Relaxed structures: I4/mmm Sr4P2O(001) on P63/mmc WSe2(0001)

5 cells of Sr4P2O(001) on 12 of WSe2(0001), with [1-10] along [11-20]; the film is strained by +1.1% and −2.7% in the plane and +0.6% along its normal. The learned potential PET-MAD placed the film on the substrate, for up to three pairs of terminations. DFT then relaxed up to 6 Å on each side of the interface, with the rest of the substrate held and the rest of the film rigid, and the same atoms of each slab alone.

The interface (15 O, 30 P, 96 Se, 60 Sr and 48 W atoms), relaxed in r2SCAN+rVV10:
249
Lattice="6.5986 0 0 -3.2993 17.1438 0 0 0 61.44" pbc="T T F"
Se 1.656 0.946 6.81
Se 4.955 0.946 6.81
Se 0.006 3.803 6.81
Se 3.306 3.803 6.81
Se 1.656 6.66 6.81
Se 4.955 6.66 6.81
Se 0.006 9.517 6.81
Se 3.306 9.517 6.81
Se -1.643 12.375 6.81
Se 1.656 12.375 6.81
Se 0.006 15.232 6.81
Se 3.306 15.232 6.81
W 0.004 1.898 8.473
W 3.303 1.898 8.473
W 1.653 4.755 8.473
W 4.953 4.755 8.473
W 0.004 7.613 8.473
W 3.303 7.613 8.473
W -1.646 10.47 8.473
W 1.653 10.47 8.473
W 0.004 13.327 8.473
W 3.303 13.327 8.473
W -1.646 16.185 8.473
W 1.653 16.185 8.473
Se 1.653 0.945 10.134
Se 4.953 0.945 10.134
Se 0.004 3.802 10.134
Se 3.303 3.802 10.134
Se 1.653 6.66 10.134
Se 4.953 6.66 10.134
Se 0.004 9.517 10.134
Se 3.303 9.517 10.134
Se -1.646 12.374 10.134
Se 1.654 12.374 10.134
Se 0.004 15.232 10.134
Se 3.303 15.232 10.134
Se 0 1.905 13.45
Se 3.299 1.905 13.45
Se 1.65 4.762 13.45
Se 4.949 4.762 13.45
Se 0 7.619 13.45
Se 3.299 7.619 13.45
Se -1.65 10.477 13.45
Se 1.65 10.477 13.45
Se 0 13.334 13.45
Se 3.299 13.334 13.45
Se -1.65 16.191 13.45
Se 1.65 16.191 13.45
W 1.65 0.952 15.116
W 4.949 0.952 15.116
W 0 3.81 15.116
W 3.299 3.81 15.116
W 1.65 6.667 15.116
W 4.949 6.667 15.116
W 0 9.524 15.116
W 3.299 9.524 15.116
W -1.65 12.382 15.116
W 1.65 12.382 15.116
W 0 15.239 15.116
W 3.299 15.239 15.116
Se 0 1.905 16.782
Se 3.299 1.905 16.782
Se 1.65 4.762 16.782
Se 4.949 4.762 16.782
Se 0 7.619 16.782
Se 3.299 7.619 16.782
Se -1.65 10.477 16.782
Se 1.65 10.477 16.782
Se 0 13.334 16.782
Se 3.299 13.334 16.782
Se -1.65 16.191 16.782
Se 1.65 16.191 16.782
Se 1.65 0.952 19.992
Se 4.949 0.952 19.992
Se 0 3.81 19.992
Se 3.299 3.81 19.992
Se 1.65 6.667 19.992
Se 4.949 6.667 19.992
Se 0 9.524 19.992
Se 3.299 9.524 19.992
Se -1.65 12.382 19.992
Se 1.65 12.382 19.992
Se 0 15.239 19.992
Se 3.299 15.239 19.992
W 0 1.905 21.658
W 3.299 1.905 21.658
W 1.65 4.762 21.658
W 4.949 4.762 21.658
W 0 7.619 21.658
W 3.299 7.619 21.658
W -1.65 10.477 21.658
W 1.65 10.477 21.658
W 0 13.334 21.658
W 3.299 13.334 21.658
W -1.65 16.191 21.658
W 1.65 16.191 21.658
Se 1.65 0.952 23.324
Se 4.949 0.952 23.324
Se 0 3.81 23.324
Se 3.299 3.81 23.324
Se 1.65 6.667 23.324
Se 4.949 6.667 23.324
Se 0 9.524 23.324
Se 3.299 9.524 23.324
Se -1.65 12.382 23.324
Se 1.65 12.382 23.324
Se 0 15.239 23.324
Se 3.299 15.239 23.324
Se -0.018 7.589 26.602
Se 3.281 7.597 26.633
Se -1.673 10.466 26.589
Se 1.635 10.466 26.587
Se -0.018 13.34 26.575
Se 3.281 13.341 26.62
Se -1.669 16.196 26.643
Se 1.632 16.196 26.642
Se -0.018 1.893 26.668
Se 3.281 1.898 26.663
Se 1.634 4.737 26.656
Se 4.928 4.737 26.657
W -0.017 9.508 28.244
W 1.639 0.941 28.33
W 4.923 0.94 28.33
W -0.018 3.803 28.326
W 3.28 3.796 28.339
W 1.613 6.659 28.297
W 4.948 6.659 28.298
W 3.278 9.529 28.273
W -1.634 12.373 28.255
W 1.598 12.371 28.254
W -0.018 15.205 28.289
W 3.28 15.242 28.303
Se 3.28 7.636 29.939
Se -1.663 10.473 29.93
Se 1.624 10.474 29.933
Se 3.281 13.287 29.906
Se -0.019 1.882 29.998
Se 3.282 1.896 30.015
Se 1.634 4.769 30.003
Se 4.926 4.769 30.002
Se -0.019 7.633 29.961
Se -0.018 13.311 29.962
Se -1.655 16.157 29.986
Se 1.617 16.158 29.988
Sr -0.072 3.564 32.903
Sr -0.063 9.919 32.866
Sr 3.217 14.242 32.929
Sr 3.221 0.095 32.966
Sr 3.22 6.824 33.046
P 3.221 10.113 33.529
P -0.075 14.018 33.529
P 6.523 0.154 33.589
P 3.223 3.508 33.599
P -0.072 6.814 33.602
O -0.075 10.328 35.426
O 3.223 13.805 35.44
Sr -1.73 12.058 35.464
Sr 1.574 12.062 35.481
O 3.223 0.077 35.723
Sr 1.572 1.792 35.721
Sr 4.872 1.794 35.719
O 3.224 6.905 35.717
O -0.076 3.492 35.825
Sr 1.573 5.189 35.77
Sr 4.875 5.19 35.767
Sr 1.579 8.626 35.755
Sr 4.869 8.626 35.75
Sr -1.718 15.507 35.774
Sr 1.569 15.511 35.775
P 6.524 0.064 37.897
P 3.224 3.492 37.897
P -0.075 6.921 37.897
P 3.224 10.35 37.897
P -0.075 13.779 37.897
Sr 3.223 0.063 38.533
Sr -0.077 3.492 38.533
Sr 3.223 6.921 38.533
Sr -0.077 10.35 38.533
Sr 3.223 13.778 38.533
Sr 6.521 0.063 40.936
Sr 3.221 3.492 40.936
Sr -0.078 6.921 40.936
Sr 3.221 10.349 40.936
Sr -0.078 13.778 40.936
P 3.221 0.064 41.574
P -0.078 3.492 41.574
P 3.221 6.921 41.574
P -0.078 10.35 41.574
P 3.221 13.778 41.574
O 6.522 0.065 43.744
Sr 1.573 1.778 43.744
Sr 4.873 1.778 43.745
O 3.223 3.493 43.744
Sr 1.573 5.207 43.745
Sr 4.872 5.207 43.744
O -0.077 6.922 43.744
Sr 1.573 8.636 43.744
Sr 4.873 8.636 43.745
O 3.223 10.351 43.744
Sr -1.726 12.064 43.744
Sr 1.573 12.065 43.745
O -0.077 13.779 43.744
Sr -1.726 15.493 43.745
Sr 1.573 15.493 43.744
P 3.224 0.064 45.916
P -0.075 3.492 45.916
P 3.224 6.921 45.916
P -0.075 10.35 45.916
P 3.224 13.779 45.916
Sr 6.522 0.063 46.553
Sr 3.223 3.492 46.553
Sr -0.077 6.921 46.553
Sr 3.223 10.35 46.553
Sr -0.077 13.778 46.553
Sr 3.221 0.063 48.955
Sr -0.078 3.492 48.955
Sr 3.221 6.921 48.955
Sr -0.078 10.349 48.955
Sr 3.221 13.778 48.955
P 6.52 0.064 49.593
P 3.221 3.492 49.593
P -0.078 6.921 49.593
P 3.221 10.35 49.593
P -0.078 13.778 49.593
Sr 1.572 1.778 51.813
Sr 4.872 1.776 51.814
Sr 1.573 5.205 51.814
Sr 4.871 5.207 51.813
Sr 1.572 8.636 51.813
Sr 4.872 8.634 51.814
Sr -1.727 12.065 51.813
Sr 1.573 12.063 51.814
Sr -1.726 15.491 51.814
Sr 1.572 15.493 51.813
O 3.221 0.063 51.939
O -0.078 3.491 51.939
O 3.221 6.92 51.939
O -0.078 10.349 51.939
O 3.221 13.778 51.939
P 6.521 0.051 53.968
P 3.222 3.48 53.968
P -0.078 6.909 53.968
P 3.222 10.338 53.968
P -0.078 13.766 53.968
Sr 3.218 0.079 54.54
Sr -0.081 3.508 54.54
Sr 3.218 6.937 54.54
Sr -0.081 10.366 54.54
Sr 3.218 13.794 54.54

The strained slab of I4/mmm Sr4P2O(001) alone (15 O, 30 P and 60 Sr atoms), relaxed in r2SCAN+rVV10:
105
Lattice="6.5986 0 0 -3.2993 17.1438 0 0 0 35.84" pbc="T T F"
Sr 3.213 0.082 7.163
Sr -0.082 3.478 7.161
Sr 3.217 6.942 7.159
Sr -0.08 10.349 7.162
Sr 3.217 13.783 7.159
P 6.518 0.063 7.717
P 3.217 3.477 7.717
P -0.081 6.922 7.716
P 3.217 10.341 7.716
P -0.081 13.773 7.717
O 3.217 0.062 9.725
O -0.082 3.49 9.72
O 3.218 6.92 9.715
O -0.081 10.348 9.721
O 3.218 13.777 9.715
Sr 1.567 1.776 9.867
Sr 4.867 1.776 9.864
Sr 1.571 5.202 9.851
Sr 4.869 5.207 9.852
Sr 1.565 8.631 9.863
Sr 4.866 8.635 9.862
Sr -1.73 12.064 9.856
Sr 1.57 12.061 9.858
Sr -1.73 15.49 9.858
Sr 1.567 15.491 9.855
P 6.517 0.062 12.073
P 3.218 3.491 12.073
P -0.082 6.919 12.073
P 3.218 10.348 12.073
P -0.082 13.777 12.073
Sr 3.216 0.062 12.71
Sr -0.083 3.49 12.71
Sr 3.216 6.919 12.71
Sr -0.083 10.348 12.71
Sr 3.216 13.777 12.71
Sr 6.514 0.061 15.113
Sr 3.215 3.49 15.113
Sr -0.085 6.919 15.113
Sr 3.215 10.348 15.113
Sr -0.085 13.777 15.113
P 3.215 0.062 15.75
P -0.085 3.49 15.75
P 3.215 6.919 15.75
P -0.085 10.348 15.75
P 3.215 13.777 15.75
O 6.515 0.063 17.921
Sr 1.567 1.776 17.921
Sr 4.866 1.776 17.921
O 3.216 3.491 17.921
Sr 1.567 5.205 17.921
Sr 4.866 5.205 17.921
O -0.083 6.92 17.921
Sr 1.567 8.634 17.921
Sr 4.866 8.634 17.921
O 3.216 10.349 17.921
Sr -1.733 12.062 17.921
Sr 1.567 12.063 17.921
O -0.083 13.778 17.921
Sr -1.733 15.491 17.921
Sr 1.566 15.491 17.921
P 3.218 0.062 20.092
P -0.082 3.491 20.092
P 3.218 6.919 20.092
P -0.082 10.348 20.092
P 3.218 13.777 20.092
Sr 6.515 0.062 20.729
Sr 3.216 3.49 20.729
Sr -0.083 6.919 20.729
Sr 3.216 10.348 20.729
Sr -0.083 13.777 20.729
Sr 3.215 0.061 23.132
Sr -0.085 3.49 23.132
Sr 3.215 6.919 23.132
Sr -0.085 10.348 23.132
Sr 3.215 13.777 23.132
P 6.514 0.062 23.769
P 3.214 3.49 23.769
P -0.085 6.919 23.769
P 3.215 10.348 23.769
P -0.085 13.777 23.769
Sr 1.565 1.776 25.99
Sr 4.866 1.775 25.99
Sr 1.566 5.203 25.99
Sr 4.865 5.205 25.99
Sr 1.565 8.634 25.99
Sr 4.866 8.632 25.99
Sr -1.734 12.063 25.99
Sr 1.567 12.061 25.99
Sr -1.733 15.49 25.99
Sr 1.565 15.491 25.99
O 3.215 0.061 26.115
O -0.085 3.49 26.115
O 3.215 6.918 26.115
O -0.085 10.347 26.115
O 3.215 13.776 26.115
P 6.514 0.05 28.145
P 3.215 3.478 28.145
P -0.084 6.907 28.145
P 3.215 10.336 28.145
P -0.084 13.765 28.145
Sr 3.212 0.077 28.717
Sr -0.088 3.506 28.717
Sr 3.212 6.935 28.717
Sr -0.088 10.364 28.717
Sr 3.212 13.792 28.717
